Relaxed surfaces of PdIn3 (Pnma)

Miller indices refer to the conventional cell with roughly a = 7.5 Å, b = 8.4 Å, c = 5.5 Å. A slab's termination, or an adsorbate's site, needn't be the most stable one. Unless it was free, the lattice is the bulk crystal's, which may come from another functional.

A (101) slab with H added as an adsorbate (1 H, 24 In and 8 Pd atoms), relaxed in r2SCAN with the first 18 atoms held:
33
Lattice="8.4823 0 0 0 9.2013 0 0 0 22.5029" pbc="T T F"
In 6.362 1.312 6.095
In 2.121 6.585 6.225
In 4.464 8.289 6.441
In 8.26 8.289 6.441
Pd 2.121 4.102 7.23
In 4.71 4.913 7.31
In 8.014 4.913 7.31
In 0.497 1.95 7.732
In 3.744 1.95 7.732
Pd 2.121 8.96 8.02
Pd 6.362 7.02 8.074
Pd 6.362 2.843 8.424
In 6.362 0.207 9.409
In 0.369 7.28 9.38
In 3.872 7.28 9.38
In 2.121 4.786 9.814
In 6.362 5.263 10.189
In 2.121 0.641 10.594
In 4.636 2.731 10.66
In 8.087 2.732 10.66
Pd 2.121 7.184 11.581
Pd 2.121 3.033 11.892
Pd 6.362 1.001 12.013
In 4.753 7.993 12.296
In 7.972 7.993 12.297
In 0.496 5.082 12.779
In 3.745 5.082 12.779
Pd 6.362 5.829 12.798
In 0.36 1.521 13.508
In 3.882 1.521 13.508
In 6.362 3.291 13.666
In 2.122 8.375 14.091
H 2.119 7.393 15.526

A (101) slab with H added as an adsorbate (1 H, 24 In and 8 Pd atoms), relaxed in r2SCAN with the first 18 atoms held:
33
Lattice="8.4823 0 0 0 9.2013 0 0 0 22.5029" pbc="T T F"
In 6.362 1.312 6.095
In 2.121 6.585 6.225
In 4.464 8.289 6.441
In 8.26 8.289 6.441
Pd 2.121 4.102 7.23
In 4.71 4.913 7.31
In 8.014 4.913 7.31
In 0.497 1.95 7.732
In 3.744 1.95 7.732
Pd 2.121 8.96 8.02
Pd 6.362 7.02 8.074
Pd 6.362 2.843 8.424
In 6.362 0.207 9.409
In 0.369 7.28 9.38
In 3.872 7.28 9.38
In 2.121 4.786 9.814
In 6.362 5.263 10.189
In 2.121 0.641 10.594
In 4.627 2.732 10.613
In 8.108 2.733 10.618
Pd 2.084 7.208 11.602
Pd 2.157 3.008 11.922
Pd 6.368 1.096 11.98
In 4.725 8.13 12.254
In 8.009 8.165 12.4
In 0.472 5.111 12.587
In 3.809 5.151 12.644
Pd 6.397 6.017 12.83
In 0.215 1.796 13.569
In 4.079 1.761 13.556
In 6.38 3.5 13.801
In 2.152 8.787 13.923
H 7.019 6.98 14.019

A (101) slab with H added as an adsorbate (1 H, 24 In and 8 Pd atoms), relaxed in r2SCAN with the first 18 atoms held:
33
Lattice="8.4823 0 0 0 9.2013 0 0 0 22.5029" pbc="T T F"
In 6.362 1.312 6.095
In 2.121 6.585 6.225
In 4.464 8.289 6.441
In 8.26 8.289 6.441
Pd 2.121 4.102 7.23
In 4.71 4.913 7.31
In 8.014 4.913 7.31
In 0.497 1.95 7.732
In 3.744 1.95 7.732
Pd 2.121 8.96 8.02
Pd 6.362 7.02 8.074
Pd 6.362 2.843 8.424
In 6.362 0.207 9.409
In 0.369 7.28 9.38
In 3.872 7.28 9.38
In 2.121 4.786 9.814
In 6.362 5.263 10.189
In 2.121 0.641 10.594
In 4.624 2.728 10.622
In 8.099 2.728 10.622
Pd 2.121 7.206 11.604
Pd 2.121 3.007 11.927
Pd 6.362 1.085 11.978
In 4.728 8.135 12.325
In 7.996 8.135 12.325
In 0.451 5.131 12.619
In 3.79 5.131 12.619
Pd 6.362 6.021 12.83
In 0.171 1.783 13.57
In 4.07 1.783 13.57
In 6.362 3.516 13.832
In 2.121 8.817 13.902
H 6.362 6.824 14.228

A (101) slab (24 In and 8 Pd atoms), relaxed in r2SCAN with the first 18 atoms held:
32
Lattice="8.4823 0 0 0 9.2013 0 0 0 22.5029" pbc="T T F"
In 6.362 1.312 6.095
In 2.121 6.585 6.225
In 4.464 8.289 6.441
In 8.26 8.289 6.441
Pd 2.121 4.102 7.23
In 4.71 4.913 7.31
In 8.014 4.913 7.31
In 0.497 1.95 7.732
In 3.744 1.95 7.732
Pd 2.121 8.96 8.02
Pd 6.362 7.02 8.074
Pd 6.362 2.843 8.424
In 6.362 0.207 9.409
In 0.369 7.28 9.38
In 3.872 7.28 9.38
In 2.121 4.786 9.814
In 6.362 5.263 10.189
In 2.121 0.641 10.594
In 4.623 2.754 10.622
In 8.101 2.754 10.622
Pd 2.121 7.192 11.581
Pd 2.121 3.025 11.919
Pd 6.362 1.08 11.994
In 4.748 8.083 12.27
In 7.976 8.083 12.271
In 0.471 5.124 12.694
In 3.771 5.124 12.694
Pd 6.362 5.932 12.774
In 0.219 1.73 13.54
In 4.023 1.73 13.54
In 6.362 3.444 13.758
In 2.122 8.729 13.895

A (101) slab with CO added as an adsorbate (1 C, 24 In, 1 O and 8 Pd atoms), relaxed in r2SCAN with the first 18 atoms held:
34
Lattice="8.4823 0 0 0 9.2013 0 0 0 22.5029" pbc="T T F"
In 6.362 1.312 6.095
In 2.121 6.585 6.225
In 4.464 8.289 6.441
In 8.26 8.289 6.441
Pd 2.121 4.102 7.23
In 4.71 4.913 7.31
In 8.014 4.913 7.31
In 0.497 1.95 7.732
In 3.744 1.95 7.732
Pd 2.121 8.96 8.02
Pd 6.362 7.02 8.074
Pd 6.362 2.843 8.424
In 6.362 0.207 9.409
In 0.369 7.28 9.38
In 3.872 7.28 9.38
In 2.121 4.786 9.814
In 6.362 5.263 10.189
In 2.121 0.641 10.594
In 4.611 2.714 10.609
In 8.112 2.713 10.608
Pd 2.121 7.188 11.597
Pd 2.121 3.013 11.919
Pd 6.362 1.096 11.975
In 4.702 8.171 12.208
In 8.022 8.171 12.208
In 0.442 5.124 12.565
In 3.799 5.124 12.566
Pd 6.362 6.048 12.941
In 0.222 1.767 13.579
In 4.019 1.766 13.58
In 6.361 3.417 13.749
In 2.12 8.74 13.909
C 6.359 6.733 14.768
O 6.36 7.143 15.834
